Relaxed crystal structures

HoTl3 (Pm-3m), relaxed in PBE:
{"group": "Pm-3m", "cell": {"a": 4.768}, "sites": [["Ho", "1a", 0, 0, 0], ["Tl", "3c", 0, 0.5, 0.5]]}

HoTl (Pm-3m), relaxed in PBE:
{"group": "Pm-3m", "cell": {"a": 3.784}, "sites": [["Ho", "1a", 0, 0, 0], ["Tl", "1b", 0.5, 0.5, 0.5]]}

Ho5Tl3 (P63/mcm), relaxed in PBE:
{"group": "P6_3/mcm", "cell": {"a": 8.995, "c": 6.602}, "sites": [["Ho", "4d", "1/3", "2/3", 0], ["Ho", "6g", 0.2348, 0, 0.25], ["Tl", "6g", 0.5974, 0, 0.25]]}

Ho3Tl5 (Cmcm), relaxed in PBE:
{"group": "Cmcm", "cell": {"a": 10.106, "b": 8.103, "c": 10.542}, "sites": [["Ho", "4c", 0, 0.6039, 0.25], ["Ho", "8e", 0.2086, 0, 0], ["Tl", "4c", 0, -0.0015, 0.25], ["Tl", "8f", 0, 0.2992, 0.465], ["Tl", "8g", 0.2233, 0.2865, 0.25]]}

Ho2Tl (P63/mmc), relaxed in PBE:
{"group": "P6_3/mmc", "cell": {"a": 5.389, "c": 6.69}, "sites": [["Ho", "2a", 0, 0, 0], ["Ho", "2d", "1/3", "2/3", 0.75], ["Tl", "2c", "1/3", "2/3", 0.25]]}

HoTl (P4/mmm), relaxed in PBE:
{"group": "P4/mmm", "cell": {"a": 3.555, "c": 4.263}, "sites": [["Ho", "1a", 0, 0, 0], ["Tl", "1d", 0.5, 0.5, 0.5]]}

Ho3Tl2 (P4/mbm), relaxed in PBE:
{"group": "P4/mbm", "cell": {"a": 8.123, "c": 4.362}, "sites": [["Ho", "2a", 0, 0, 0], ["Ho", "4h", 0.1715, 0.6715, 0.5], ["Tl", "4g", 0.3689, 0.8689, 0]]}

Ho5Tl4 (P63/mcm), relaxed in PBE:
{"group": "P6_3/mcm", "cell": {"a": 9.283, "c": 6.696}, "sites": [["Ho", "4d", "1/3", "2/3", 0], ["Ho", "6g", 0.2885, 0, 0.25], ["Tl", "6g", 0.6251, 0, 0.25], ["Tl", "2b", 0, 0, 0]]}

Ho4Tl3 (I-43d), relaxed in PBE:
{"group": "I-43d", "cell": {"a": 9.303}, "sites": [["Ho", "16c", 0.0733, 0.0733, 0.0733], ["Tl", "12a", 0.375, 0, 0.25]]}

HoTl (Cmcm), relaxed in PBE:
{"group": "Cmcm", "cell": {"a": 4.54, "b": 11.479, "c": 4.368}, "sites": [["Ho", "4c", 0, 0.1336, 0.25], ["Tl", "4c", 0, 0.4061, 0.25]]}

Ho5Tl3 (I4/mcm), relaxed in PBE:
{"group": "I4/mcm", "cell": {"a": 12.124, "c": 6.135}, "sites": [["Ho", "4b", 0, 0.5, 0.25], ["Ho", "16k", 0.0818, 0.2186, 0], ["Tl", "4a", 0, 0, 0.25], ["Tl", "8h", 0.162, 0.662, 0]]}

Ho9Tl7 (I-42m), relaxed in PBE:
{"group": "I-42m", "cell": {"a": 12.103, "c": 6.155}, "sites": [["Ho", "2a", 0, 0, 0], ["Tl", "2b", 0, 0, 0.5], ["Ho", "16j", 0.0783, 0.7175, 0.7519], ["Tl", "4c", 0, 0.5, 0], ["Tl", "8i", 0.1653, 0.1653, 0.7666]]}
